Relaxed surfaces of Ta2N3 (Pnma)

Miller indices refer to the conventional cell with roughly a = 8.2 Å, b = 3.0 Å, c = 8.1 Å. A slab's termination, or an adsorbate's site, needn't be the most stable one. Unless it was free, the lattice is the bulk crystal's, which may come from another functional.

A (100) slab (18 N and 12 Ta atoms), relaxed in r2SCAN:
30
Lattice="2.9811 0 0 0 8.1478 0 0 0 26.6895" pbc="T T F"
N 0.745 1.034 6.95
Ta 2.236 0.178 7.744
N 2.236 3.768 8.295
N 0.745 6.719 8.283
Ta 2.236 5.545 9.137
Ta 0.745 2.805 9.34
N 2.236 1.101 9.498
N 0.745 4.624 10.34
Ta 0.745 0.214 10.916
N 2.236 6.855 10.877
N 0.745 2.383 11.481
Ta 2.236 3.863 11.757
N 2.236 0.485 12.434
N 0.745 5.115 12.886
Ta 2.236 6.624 13.032
Ta 0.745 1.524 13.658
N 2.236 3.033 13.803
N 0.745 7.662 14.256
Ta 0.745 4.284 14.933
N 2.236 5.765 15.209
N 0.745 1.293 15.812
Ta 2.236 7.934 15.773
N 2.236 3.524 16.35
N 0.745 7.047 17.191
Ta 2.236 5.343 17.35
Ta 0.745 2.603 17.553
N 2.236 1.429 18.407
N 0.745 4.38 18.394
Ta 0.745 7.97 18.945
N 2.236 7.114 19.74

A (100) slab (18 N and 12 Ta atoms), relaxed in r2SCAN:
30
Lattice="2.9811 0 0 0 8.1478 0 0 0 29.1663" pbc="T T F"
N 2.236 3.701 8.785
Ta 0.745 2.409 8.898
N 2.236 0.834 8.953
Ta 0.745 7.803 10.102
N 2.236 6.303 10.255
N 0.745 2.763 10.776
Ta 2.236 4.233 10.891
N 2.236 0.435 11.494
N 0.745 5.124 12.162
Ta 2.236 6.672 12.394
Ta 0.745 1.536 12.681
N 2.236 3.092 12.905
N 0.745 7.792 13.54
Ta 0.745 4.122 14.113
N 2.236 5.736 14.38
N 0.745 1.662 14.786
Ta 2.236 0.048 15.054
N 2.236 3.718 15.627
N 0.745 7.166 16.261
Ta 2.236 5.61 16.485
Ta 0.745 2.598 16.773
N 2.236 1.05 17.004
N 0.745 4.509 17.672
Ta 0.745 0.159 18.275
N 2.236 6.837 18.39
N 0.745 2.229 18.911
Ta 2.236 3.729 19.064
N 0.745 4.908 20.213
Ta 2.236 6.483 20.269
N 0.745 7.774 20.381

A (100) slab with N beyond the crystal's formula (34 N and 22 Ta atoms), relaxed in r2SCAN:
56
Lattice="2.9811 0 0 0 16.2956 0 0 0 26.6895" pbc="T T F"
N 0.745 3.119 7.014
Ta 2.236 4.013 7.772
N 0.745 5.665 8.193
N 2.236 8.657 8.299
N 2.236 0.448 8.418
N 0.745 13.572 8.826
Ta 2.236 6.857 9.03
Ta 2.236 14.752 9.237
Ta 0.745 1.371 9.345
Ta 0.745 9.633 9.43
N 2.236 3.119 9.537
N 2.236 11.141 9.629
N 0.745 7.703 10.27
N 0.745 15.903 10.376
Ta 0.745 12.253 10.683
N 2.236 5.561 10.861
Ta 0.745 4.062 10.962
N 2.236 13.813 11.063
N 0.745 1.678 11.483
N 0.745 9.733 11.547
Ta 2.236 0.09 11.844
Ta 2.236 8.206 11.775
N 2.236 11.824 12.334
N 2.236 3.639 12.393
N 0.745 7.111 12.935
N 0.745 15.257 12.975
Ta 2.236 5.579 13.106
Ta 2.236 13.73 13.206
Ta 0.745 10.713 13.484
Ta 0.745 2.569 13.584
N 2.236 9.186 13.714
N 2.236 1.037 13.755
N 0.745 4.509 14.297
N 0.745 12.619 14.356
Ta 0.745 8.058 14.846
Ta 0.745 16.238 14.914
N 2.236 14.711 15.143
N 2.236 6.47 15.207
N 0.745 10.63 15.626
Ta 2.236 4.085 15.728
N 0.745 2.586 15.828
Ta 2.236 12.191 16.007
N 2.236 8.541 16.314
N 2.236 0.445 16.42
N 0.745 13.302 17.06
N 0.745 5.029 17.153
Ta 2.236 6.777 17.345
Ta 2.236 14.81 17.259
Ta 0.745 9.692 17.453
Ta 0.745 1.291 17.659
N 2.236 10.872 17.863
N 0.745 7.7 18.272
N 0.745 15.787 18.39
N 2.236 2.483 18.497
Ta 0.745 4.135 18.918
N 2.236 5.028 19.676

A (101) slab (24 N and 16 Ta atoms), relaxed in r2SCAN:
40
Lattice="2.9811 0 0 0 11.5525 0 0 0 26.2219" pbc="T T F"
N 2.236 0.585 7.645
N 0.745 9.451 7.953
N 2.236 3.318 8.343
Ta 0.745 1.765 8.584
Ta 2.236 10.526 8.834
N 2.236 6.148 8.87
Ta 0.745 7.67 8.861
Ta 0.745 4.535 9.28
N 2.236 0.888 9.919
N 2.236 8.445 10.039
N 0.745 10.508 10.539
N 0.745 2.896 10.629
N 0.745 5.251 11.28
Ta 2.236 6.774 11.299
Ta 0.745 0.844 11.46
Ta 2.236 3.802 11.841
Ta 2.236 9.636 11.899
N 0.745 8.068 12.191
N 2.236 1.787 12.683
N 0.745 10.903 12.858
N 2.236 6.277 13.364
N 0.745 3.841 13.539
N 2.236 9.112 14.03
Ta 0.745 7.544 14.323
Ta 0.745 1.826 14.381
Ta 2.236 4.784 14.761
N 2.236 0.377 14.942
Ta 0.745 10.406 14.923
N 2.236 2.732 15.593
N 2.236 6.672 15.683
N 0.745 8.735 16.183
N 0.745 4.739 16.303
Ta 2.236 1.093 16.942
Ta 0.745 6.654 17.388
Ta 2.236 9.51 17.361
N 0.745 11.032 17.352
Ta 2.236 3.862 17.638
N 0.745 2.31 17.879
N 2.236 7.729 18.269
N 0.745 5.043 18.577

A (101) slab with O added as an adsorbate (48 N, 1 O and 32 Ta atoms), relaxed in r2SCAN with the first 56 atoms held:
81
Lattice="5.9621 0 0 0 11.5525 0 0 0 26.2219" pbc="T T F"
N 2.236 0.585 6.395
N 5.217 0.585 6.395
N 0.745 9.451 6.703
N 3.726 9.451 6.703
N 2.236 3.318 7.093
N 5.217 3.318 7.093
Ta 0.745 1.765 7.334
Ta 3.726 1.765 7.334
N 2.236 6.148 7.62
N 5.217 6.148 7.62
Ta 0.745 7.67 7.611
Ta 3.726 7.67 7.611
Ta 2.236 10.526 7.584
Ta 5.217 10.526 7.584
Ta 0.745 4.535 8.03
Ta 3.726 4.535 8.03
N 2.236 0.888 8.669
N 5.217 0.888 8.669
N 2.236 8.445 8.789
N 5.217 8.445 8.789
N 0.745 10.508 9.289
N 3.726 10.508 9.289
N 0.745 2.896 9.379
N 3.726 2.896 9.379
N 0.745 5.251 10.03
N 3.726 5.251 10.03
Ta 2.236 6.774 10.049
Ta 5.217 6.774 10.049
Ta 0.745 0.844 10.21
Ta 3.726 0.844 10.21
Ta 2.236 3.802 10.591
Ta 5.217 3.802 10.591
Ta 2.236 9.636 10.649
Ta 5.217 9.636 10.649
N 0.745 8.068 10.941
N 3.726 8.068 10.941
N 2.236 1.787 11.433
N 5.217 1.787 11.433
N 0.745 10.903 11.608
N 3.726 10.903 11.608
N 2.236 6.277 12.114
N 5.217 6.277 12.114
N 0.745 3.841 12.289
N 3.726 3.841 12.289
N 2.236 9.112 12.78
N 5.217 9.112 12.78
Ta 0.745 1.826 13.131
Ta 3.726 1.826 13.131
Ta 0.745 7.544 13.073
Ta 3.726 7.544 13.073
Ta 2.236 4.784 13.511
Ta 5.217 4.784 13.511
N 2.236 0.377 13.692
N 5.217 0.377 13.692
Ta 0.745 10.406 13.673
Ta 3.726 10.406 13.673
N 2.235 2.722 14.333
N 5.217 2.722 14.333
N 2.221 6.674 14.409
N 5.232 6.674 14.409
N 3.726 4.721 15.041
N 0.745 8.797 14.988
N 3.726 8.793 14.986
N 0.745 4.719 15.054
Ta 2.26 1.079 15.686
Ta 5.193 1.079 15.686
N 0.745 11.152 15.818
Ta 3.726 6.635 16.114
Ta 0.745 6.62 16.155
N 3.726 11.052 16.185
Ta 2.147 9.542 16.316
Ta 5.306 9.542 16.316
Ta 2.24 3.851 16.397
Ta 5.212 3.851 16.397
N 0.745 2.268 16.6
N 3.726 2.314 16.637
N 2.249 7.603 16.979
N 5.204 7.603 16.979
N 0.746 4.98 17.337
N 3.727 5 17.317
O 0.745 9.599 17.688

A (101) slab (24 N and 16 Ta atoms), relaxed in RPBE:
40
Lattice="3.0106 0 0 0 11.6652 0 0 0 26.3301" pbc="T T F"
N 2.258 0.62 7.641
N 0.753 9.558 7.941
N 2.258 3.385 8.347
Ta 0.753 1.812 8.604
Ta 2.258 10.663 8.835
N 2.258 6.232 8.857
Ta 0.753 7.776 8.86
Ta 0.753 4.617 9.289
N 2.258 0.925 9.943
N 2.258 8.531 10.074
N 0.753 10.633 10.556
N 0.753 2.956 10.651
N 0.753 5.326 11.322
Ta 2.258 6.857 11.35
Ta 0.753 0.87 11.5
Ta 2.258 3.858 11.882
Ta 2.258 9.752 11.928
N 0.753 8.166 12.242
N 2.258 1.831 12.734
N 0.753 11.025 12.899
N 2.258 6.376 13.432
N 0.753 3.905 13.596
N 2.258 9.235 14.088
Ta 0.753 1.878 14.448
Ta 0.753 7.648 14.402
Ta 2.258 4.865 14.83
N 2.258 0.41 15.008
Ta 0.753 10.544 14.981
N 2.258 2.779 15.68
N 2.258 6.768 15.774
N 0.753 8.87 16.256
N 0.753 4.811 16.387
Ta 2.258 1.119 17.041
Ta 0.753 6.738 17.495
Ta 2.258 9.625 17.47
N 0.753 11.169 17.473
Ta 2.258 3.924 17.727
N 0.753 2.351 17.983
N 2.258 7.843 18.389
N 0.753 5.116 18.689

A (101) slab with N added as an adsorbate (49 N and 32 Ta atoms), relaxed in RPBE with the first 56 atoms held:
81
Lattice="6.0212 0 0 0 11.6652 0 0 0 26.3301" pbc="T T F"
N 2.258 0.62 6.391
N 5.269 0.62 6.391
N 0.753 9.558 6.691
N 3.763 9.558 6.691
N 2.258 3.385 7.097
N 5.269 3.385 7.097
Ta 0.753 1.812 7.354
Ta 3.763 1.812 7.354
N 2.258 6.232 7.607
N 5.269 6.232 7.607
Ta 0.753 7.776 7.61
Ta 3.763 7.776 7.61
Ta 2.258 10.663 7.585
Ta 5.269 10.663 7.585
Ta 0.753 4.617 8.039
Ta 3.763 4.617 8.039
N 2.258 0.925 8.693
N 5.269 0.925 8.693
N 2.258 8.531 8.824
N 5.269 8.531 8.824
N 0.753 10.633 9.306
N 3.763 10.633 9.306
N 0.753 2.956 9.401
N 3.763 2.956 9.401
N 0.753 5.326 10.072
N 3.763 5.326 10.072
Ta 2.258 6.857 10.1
Ta 5.269 6.857 10.1
Ta 0.753 0.87 10.25
Ta 3.763 0.87 10.25
Ta 2.258 3.858 10.632
Ta 5.269 3.858 10.632
Ta 2.258 9.752 10.678
Ta 5.269 9.752 10.678
N 0.753 8.166 10.992
N 3.763 8.166 10.992
N 2.258 1.831 11.484
N 5.269 1.831 11.484
N 0.753 11.025 11.649
N 3.763 11.025 11.649
N 2.258 6.376 12.182
N 5.269 6.376 12.182
N 0.753 3.905 12.346
N 3.763 3.905 12.346
N 2.258 9.235 12.838
N 5.269 9.235 12.838
Ta 0.753 1.878 13.198
Ta 3.763 1.878 13.198
Ta 0.753 7.648 13.152
Ta 3.763 7.648 13.152
Ta 2.258 4.865 13.58
Ta 5.269 4.865 13.58
Ta 0.753 10.544 13.731
Ta 3.763 10.544 13.731
N 2.258 0.41 13.758
N 5.269 0.41 13.758
N 2.258 2.785 14.407
N 5.268 2.785 14.421
N 2.257 6.782 14.54
N 5.268 6.775 14.506
N 0.759 4.796 15.118
N 3.757 4.796 15.118
N 0.728 8.895 15.061
N 3.788 8.895 15.061
Ta 5.269 1.146 15.789
Ta 2.258 1.157 15.779
Ta 0.706 6.697 16.196
Ta 3.808 6.698 16.196
N 0.734 11.245 16.186
N 3.783 11.245 16.187
Ta 5.269 9.605 16.295
Ta 2.258 9.815 16.28
Ta 2.257 3.93 16.485
Ta 5.268 3.951 16.474
N 0.753 2.365 16.734
N 3.763 2.366 16.734
N 5.268 7.814 17.149
N 2.257 7.676 17.27
N 0.769 5.105 17.435
N 3.745 5.105 17.435
N 2.251 8.821 17.954

A (101) slab with N added as an adsorbate (49 N and 32 Ta atoms), relaxed in RPBE with the first 56 atoms held:
81
Lattice="6.0212 0 0 0 11.6652 0 0 0 26.3301" pbc="T T F"
N 2.258 0.62 6.391
N 5.269 0.62 6.391
N 0.753 9.558 6.691
N 3.763 9.558 6.691
N 2.258 3.385 7.097
N 5.269 3.385 7.097
Ta 0.753 1.812 7.354
Ta 3.763 1.812 7.354
N 2.258 6.232 7.607
N 5.269 6.232 7.607
Ta 0.753 7.776 7.61
Ta 3.763 7.776 7.61
Ta 2.258 10.663 7.585
Ta 5.269 10.663 7.585
Ta 0.753 4.617 8.039
Ta 3.763 4.617 8.039
N 2.258 0.925 8.693
N 5.269 0.925 8.693
N 2.258 8.531 8.824
N 5.269 8.531 8.824
N 0.753 10.633 9.306
N 3.763 10.633 9.306
N 0.753 2.956 9.401
N 3.763 2.956 9.401
N 0.753 5.326 10.072
N 3.763 5.326 10.072
Ta 2.258 6.857 10.1
Ta 5.269 6.857 10.1
Ta 0.753 0.87 10.25
Ta 3.763 0.87 10.25
Ta 2.258 3.858 10.632
Ta 5.269 3.858 10.632
Ta 2.258 9.752 10.678
Ta 5.269 9.752 10.678
N 0.753 8.166 10.992
N 3.763 8.166 10.992
N 2.258 1.831 11.484
N 5.269 1.831 11.484
N 0.753 11.025 11.649
N 3.763 11.025 11.649
N 2.258 6.376 12.182
N 5.269 6.376 12.182
N 0.753 3.905 12.346
N 3.763 3.905 12.346
N 2.258 9.235 12.838
N 5.269 9.235 12.838
Ta 0.753 1.878 13.198
Ta 3.763 1.878 13.198
Ta 0.753 7.648 13.152
Ta 3.763 7.648 13.152
Ta 2.258 4.865 13.58
Ta 5.269 4.865 13.58
Ta 0.753 10.544 13.731
Ta 3.763 10.544 13.731
N 2.258 0.41 13.758
N 5.269 0.41 13.758
N 2.259 2.785 14.414
N 5.268 2.785 14.414
N 2.245 6.783 14.503
N 5.282 6.783 14.503
N 3.763 8.965 15.017
N 0.753 4.803 15.139
N 3.763 4.808 15.129
N 0.753 8.955 15.106
Ta 2.282 1.147 15.777
Ta 5.245 1.147 15.777
N 0.753 11.34 15.818
Ta 0.753 6.724 16.241
Ta 3.763 6.725 16.219
N 3.763 11.221 16.313
Ta 2.263 3.937 16.495
Ta 5.264 3.937 16.495
Ta 2.157 9.667 16.512
Ta 5.369 9.667 16.512
N 0.753 2.336 16.707
N 3.763 2.393 16.75
N 2.27 7.723 17.1
N 5.256 7.723 17.1
N 0.753 5.083 17.448
N 3.763 5.106 17.438
N 0.753 9.899 17.828

A (101) slab with N added as an adsorbate (49 N and 32 Ta atoms), relaxed in RPBE with the first 56 atoms held:
81
Lattice="6.0212 0 0 0 11.6652 0 0 0 26.3301" pbc="T T F"
N 2.258 0.62 6.391
N 5.269 0.62 6.391
N 0.753 9.558 6.691
N 3.763 9.558 6.691
N 2.258 3.385 7.097
N 5.269 3.385 7.097
Ta 0.753 1.812 7.354
Ta 3.763 1.812 7.354
N 2.258 6.232 7.607
N 5.269 6.232 7.607
Ta 0.753 7.776 7.61
Ta 3.763 7.776 7.61
Ta 2.258 10.663 7.585
Ta 5.269 10.663 7.585
Ta 0.753 4.617 8.039
Ta 3.763 4.617 8.039
N 2.258 0.925 8.693
N 5.269 0.925 8.693
N 2.258 8.531 8.824
N 5.269 8.531 8.824
N 0.753 10.633 9.306
N 3.763 10.633 9.306
N 0.753 2.956 9.401
N 3.763 2.956 9.401
N 0.753 5.326 10.072
N 3.763 5.326 10.072
Ta 2.258 6.857 10.1
Ta 5.269 6.857 10.1
Ta 0.753 0.87 10.25
Ta 3.763 0.87 10.25
Ta 2.258 3.858 10.632
Ta 5.269 3.858 10.632
Ta 2.258 9.752 10.678
Ta 5.269 9.752 10.678
N 0.753 8.166 10.992
N 3.763 8.166 10.992
N 2.258 1.831 11.484
N 5.269 1.831 11.484
N 0.753 11.025 11.649
N 3.763 11.025 11.649
N 2.258 6.376 12.182
N 5.269 6.376 12.182
N 0.753 3.905 12.346
N 3.763 3.905 12.346
N 2.258 9.235 12.838
N 5.269 9.235 12.838
Ta 0.753 1.878 13.198
Ta 3.763 1.878 13.198
Ta 0.753 7.648 13.152
Ta 3.763 7.648 13.152
Ta 2.258 4.865 13.58
Ta 5.269 4.865 13.58
Ta 0.753 10.544 13.731
Ta 3.763 10.544 13.731
N 2.258 0.41 13.758
N 5.269 0.41 13.758
N 2.244 2.805 14.431
N 5.277 2.793 14.422
N 2.298 6.783 14.501
N 5.252 6.769 14.515
N 3.782 8.859 15.035
N 0.773 8.823 15.059
N 3.73 4.819 15.165
N 0.751 4.922 15.446
Ta 2.25 1.128 15.783
Ta 5.288 1.082 15.77
Ta 0.818 6.972 16.103
Ta 5.262 9.649 16.241
Ta 2.297 9.659 16.226
N 0.767 11.174 16.208
N 3.766 11.199 16.234
Ta 3.785 6.712 16.258
Ta 5.243 3.839 16.41
Ta 2.34 3.889 16.46
N 3.779 2.342 16.694
N 0.767 2.372 16.752
N 2.332 7.873 17.186
N 5.343 7.876 17.17
N 4.289 5.174 17.497
N 1.949 4.326 18.65
N 1.793 4.484 19.745

A (101) slab (48 N and 32 Ta atoms), relaxed in RPBE with the first 56 atoms held:
80
Lattice="6.0212 0 0 0 11.6652 0 0 0 26.3301" pbc="T T F"
N 2.258 0.62 6.391
N 5.269 0.62 6.391
N 0.753 9.558 6.691
N 3.763 9.558 6.691
N 2.258 3.385 7.097
N 5.269 3.385 7.097
Ta 0.753 1.812 7.354
Ta 3.763 1.812 7.354
N 2.258 6.232 7.607
N 5.269 6.232 7.607
Ta 0.753 7.776 7.61
Ta 3.763 7.776 7.61
Ta 2.258 10.663 7.585
Ta 5.269 10.663 7.585
Ta 0.753 4.617 8.039
Ta 3.763 4.617 8.039
N 2.258 0.925 8.693
N 5.269 0.925 8.693
N 2.258 8.531 8.824
N 5.269 8.531 8.824
N 0.753 10.633 9.306
N 3.763 10.633 9.306
N 0.753 2.956 9.401
N 3.763 2.956 9.401
N 0.753 5.326 10.072
N 3.763 5.326 10.072
Ta 2.258 6.857 10.1
Ta 5.269 6.857 10.1
Ta 0.753 0.87 10.25
Ta 3.763 0.87 10.25
Ta 2.258 3.858 10.632
Ta 5.269 3.858 10.632
Ta 2.258 9.752 10.678
Ta 5.269 9.752 10.678
N 0.753 8.166 10.992
N 3.763 8.166 10.992
N 2.258 1.831 11.484
N 5.269 1.831 11.484
N 0.753 11.025 11.649
N 3.763 11.025 11.649
N 2.258 6.376 12.182
N 5.269 6.376 12.182
N 0.753 3.905 12.346
N 3.763 3.905 12.346
N 2.258 9.235 12.838
N 5.269 9.235 12.838
Ta 0.753 1.878 13.198
Ta 3.763 1.878 13.198
Ta 0.753 7.648 13.152
Ta 3.763 7.648 13.152
Ta 2.258 4.865 13.58
Ta 5.269 4.865 13.58
Ta 0.753 10.544 13.731
Ta 3.763 10.544 13.731
N 2.258 0.41 13.758
N 5.269 0.41 13.758
N 2.258 2.779 14.429
N 5.269 2.779 14.429
N 2.258 6.768 14.524
N 5.268 6.768 14.524
N 0.753 8.869 15.006
N 3.763 8.868 15.006
N 0.753 4.811 15.137
N 3.763 4.811 15.137
Ta 2.258 1.118 15.79
Ta 5.269 1.118 15.79
Ta 0.753 6.737 16.244
Ta 3.763 6.737 16.244
Ta 2.258 9.623 16.22
Ta 5.268 9.623 16.22
N 0.753 11.169 16.221
N 3.763 11.169 16.221
Ta 2.258 3.923 16.476
Ta 5.269 3.923 16.476
N 3.763 2.35 16.732
N 0.753 2.35 16.732
N 2.258 7.841 17.14
N 5.268 7.841 17.14
N 0.753 5.116 17.438
N 3.763 5.115 17.439

A (013) slab (48 N and 32 Ta atoms), relaxed in RPBE:
80
Lattice="8.2622 0 0 0 12.2224 0 0 0 21.9341" pbc="T T F"
N 1.478 0.461 6.816
N 2.653 6.572 6.816
N 3.788 3.569 7.548
N 0.343 9.68 7.548
Ta 2.645 1.827 7.596
Ta 4.206 5.712 7.637
Ta 1.486 7.939 7.596
Ta 8.187 11.823 7.637
N 7.161 1.474 7.747
N 5.233 7.585 7.747
N 6.096 4.76 7.991
N 6.297 10.871 7.991
N 4.382 0.889 8.129
N 1.1 3.352 8.087
N 8.011 7 8.129
N 3.031 9.463 8.087
Ta 5.684 2.626 8.426
Ta 8.062 4.919 8.418
Ta 6.709 8.738 8.426
Ta 4.332 11.03 8.418
Ta 0.183 1.908 9.485
Ta 3.949 8.019 9.485
N 2.312 1.757 9.589
Ta 2.536 3.886 9.607
N 3.75 5.75 9.609
N 1.819 7.868 9.589
Ta 1.595 9.997 9.607
N 0.381 11.861 9.609
N 7.247 3.64 9.824
N 5.146 9.751 9.824
N 1.035 5.341 10.096
N 3.096 11.452 10.096
N 6.466 1.103 10.225
N 4.557 3.19 10.234
N 5.927 7.214 10.225
N 7.836 9.301 10.234
Ta 4.307 1.019 10.358
Ta 5.73 5.021 10.397
Ta 8.086 7.13 10.358
Ta 6.664 11.132 10.397
Ta 2.533 6.103 11.537
Ta 1.599 12.214 11.537
Ta 0.176 3.993 11.576
Ta 3.955 10.105 11.576
N 0.426 1.822 11.7
N 2.335 3.91 11.709
N 3.705 7.933 11.7
N 1.796 10.021 11.709
N 7.227 5.783 11.838
N 5.166 11.894 11.838
N 3.116 1.372 12.11
N 1.015 7.483 12.11
Ta 6.667 1.126 12.327
N 6.443 3.256 12.345
N 4.512 5.374 12.325
Ta 5.726 7.238 12.327
N 5.95 9.367 12.345
N 7.881 11.485 12.325
Ta 4.314 3.105 12.449
Ta 8.08 9.216 12.449
Ta 3.93 0.093 13.516
Ta 1.553 2.386 13.508
Ta 0.201 6.205 13.516
Ta 2.578 8.497 13.508
N 5.232 1.66 13.847
N 0.251 4.124 13.805
N 7.162 7.772 13.847
N 3.88 10.235 13.805
N 1.965 0.252 13.943
N 2.166 6.363 13.943
N 3.029 3.538 14.187
N 1.102 9.65 14.187
Ta 6.776 3.185 14.338
Ta 4.056 5.411 14.297
Ta 5.617 9.296 14.338
Ta 0.075 11.523 14.297
N 7.919 1.443 14.386
N 4.474 7.554 14.386
N 5.609 4.552 15.119
N 6.784 10.663 15.119

A (013) slab with N added as an adsorbate (49 N and 32 Ta atoms), relaxed in RPBE with the first 40 atoms held:
81
Lattice="8.2622 0 0 0 12.2224 0 0 0 21.9341" pbc="T T F"
N 1.478 0.461 5.566
N 2.653 6.572 5.566
Ta 2.645 1.827 6.346
N 3.788 3.569 6.298
Ta 1.486 7.939 6.346
N 0.343 9.68 6.298
Ta 4.206 5.712 6.387
Ta 8.187 11.823 6.387
N 7.161 1.474 6.497
N 5.233 7.585 6.497
N 6.096 4.76 6.741
N 6.297 10.871 6.741
N 1.1 3.352 6.837
N 3.031 9.463 6.837
N 4.382 0.889 6.879
N 8.011 7 6.879
Ta 5.684 2.626 7.176
Ta 8.062 4.919 7.168
Ta 6.709 8.738 7.176
Ta 4.332 11.03 7.168
Ta 0.183 1.908 8.235
Ta 3.949 8.019 8.235
N 2.312 1.757 8.339
N 1.819 7.868 8.339
Ta 2.536 3.886 8.357
N 3.75 5.75 8.359
Ta 1.595 9.997 8.357
N 0.381 11.861 8.359
N 7.247 3.64 8.574
N 5.146 9.751 8.574
N 1.035 5.341 8.846
N 3.096 11.452 8.846
N 6.466 1.103 8.975
N 4.557 3.19 8.984
N 5.927 7.214 8.975
N 7.836 9.301 8.984
Ta 4.307 1.019 9.108
Ta 5.73 5.021 9.147
Ta 8.086 7.13 9.108
Ta 6.664 11.132 9.147
Ta 2.547 6.172 10.191
Ta 0.207 3.99 10.293
Ta 3.946 10.112 10.328
Ta 1.591 12.201 10.257
N 0.43 1.828 10.439
N 2.333 3.924 10.422
N 3.697 7.948 10.456
N 1.799 10.004 10.46
N 7.231 5.801 10.594
N 5.164 11.911 10.594
N 3.107 1.375 10.869
N 0.992 7.423 10.934
Ta 6.666 1.15 11.106
N 6.435 3.305 11.106
N 4.448 5.403 11.096
Ta 5.709 7.257 11.093
N 5.931 9.391 11.066
N 7.89 11.498 11.073
Ta 4.31 3.136 11.213
Ta 8.075 9.226 11.187
Ta 1.531 2.321 12.224
Ta 3.933 0.112 12.279
Ta 2.538 8.488 12.291
N 0.419 4.02 12.415
Ta 0.009 6.105 12.45
N 3.866 10.248 12.527
N 5.223 1.691 12.61
N 7.151 7.899 12.553
N 1.991 0.25 12.768
N 3.055 3.598 12.937
N 2.032 6.408 12.923
Ta 3.813 5.453 13.023
N 1.09 9.684 12.955
N 7.926 1.493 13.07
Ta 6.813 3.283 13.065
N 4.438 7.606 13.12
Ta 5.609 9.328 13.082
Ta 0.082 11.523 13.05
N 6.77 5.307 13.623
N 6.754 10.725 13.858
N 5.587 4.717 13.959

A (013) slab with N added as an adsorbate (49 N and 32 Ta atoms), relaxed in RPBE with the first 40 atoms held:
81
Lattice="8.2622 0 0 0 12.2224 0 0 0 21.9341" pbc="T T F"
N 1.478 0.461 5.566
N 2.653 6.572 5.566
Ta 2.645 1.827 6.346
N 3.788 3.569 6.298
Ta 1.486 7.939 6.346
N 0.343 9.68 6.298
Ta 4.206 5.712 6.387
Ta 8.187 11.823 6.387
N 7.161 1.474 6.497
N 5.233 7.585 6.497
N 6.096 4.76 6.741
N 6.297 10.871 6.741
N 1.1 3.352 6.837
N 3.031 9.463 6.837
N 4.382 0.889 6.879
N 8.011 7 6.879
Ta 5.684 2.626 7.176
Ta 8.062 4.919 7.168
Ta 6.709 8.738 7.176
Ta 4.332 11.03 7.168
Ta 0.183 1.908 8.235
Ta 3.949 8.019 8.235
N 2.312 1.757 8.339
N 1.819 7.868 8.339
Ta 2.536 3.886 8.357
N 3.75 5.75 8.359
Ta 1.595 9.997 8.357
N 0.381 11.861 8.359
N 7.247 3.64 8.574
N 5.146 9.751 8.574
N 1.035 5.341 8.846
N 3.096 11.452 8.846
N 6.466 1.103 8.975
N 4.557 3.19 8.984
N 5.927 7.214 8.975
N 7.836 9.301 8.984
Ta 4.307 1.019 9.108
Ta 5.73 5.021 9.147
Ta 8.086 7.13 9.108
Ta 6.664 11.132 9.147
Ta 1.581 -0.001 10.271
Ta 0.183 4.003 10.322
Ta 2.555 6.145 10.325
Ta 3.948 10.085 10.322
N 0.418 1.827 10.442
N 2.333 3.907 10.457
N 3.711 7.934 10.521
N 1.776 10.051 10.463
N 7.238 5.782 10.588
N 5.15 11.897 10.574
N 3.105 1.374 10.85
N 1 7.501 10.857
Ta 5.748 7.236 11.046
Ta 6.655 1.132 11.055
N 6.446 3.261 11.087
N 4.525 5.364 11.09
N 5.909 9.342 11.137
N 7.839 11.495 11.069
Ta 4.317 3.101 11.181
Ta 8.029 9.23 11.205
Ta 1.55 2.368 12.245
Ta 3.923 0.099 12.254
Ta 0.256 6.215 12.272
Ta 2.482 8.66 12.356
N 0.268 4.134 12.546
N 3.871 10.286 12.469
N 5.236 1.651 12.579
N 7.164 7.76 12.576
N 1.932 0.246 12.658
N 2.233 6.402 12.689
N 3.026 3.491 12.955
N 1.004 9.716 12.964
N 7.92 1.453 13.15
Ta 6.8 3.181 13.075
Ta 4.066 5.286 13.096
Ta 8.256 11.569 13.052
Ta 5.613 9.219 13.219
N 4.666 7.293 13.598
N 5.625 4.471 13.913
N 6.727 10.679 13.888
N 3.855 8.334 13.957

A (100) slab (24 N and 16 Ta atoms), relaxed in RPBE:
40
Lattice="3.0106 0 0 0 8.2348 0 0 0 30.9226" pbc="T T F"
N 0.753 3.177 6.849
Ta 2.258 3.983 7.71
N 0.753 5.621 8.223
N 2.258 0.368 8.33
Ta 2.258 6.752 9.14
Ta 0.753 1.303 9.372
N 2.258 3.028 9.487
N 0.753 7.682 10.358
Ta 0.753 3.958 10.944
N 2.258 5.444 10.862
N 0.753 1.684 11.509
Ta 2.258 0.15 11.809
N 2.258 3.647 12.454
N 0.753 7.155 12.951
Ta 2.258 5.642 13.172
Ta 0.753 2.536 13.622
N 2.258 0.999 13.807
N 0.753 4.481 14.396
Ta 0.753 8.137 15.008
N 2.258 6.563 15.164
N 0.753 2.445 15.759
Ta 2.258 4.02 15.915
N 2.258 0.364 16.526
N 0.753 5.117 17.116
Ta 2.258 6.654 17.3
Ta 0.753 1.525 17.751
N 2.258 3.038 17.972
N 0.753 7.764 18.469
Ta 0.753 4.268 19.114
N 2.258 5.802 19.413
Ta 2.258 8.075 19.979
N 0.753 1.326 20.06
N 2.258 3.565 20.565
N 0.753 7.146 21.435
Ta 2.258 5.42 21.551
Ta 0.753 2.635 21.783
N 0.753 4.485 22.593
N 2.258 1.503 22.699
Ta 0.753 8.101 23.213
N 2.258 7.294 24.074
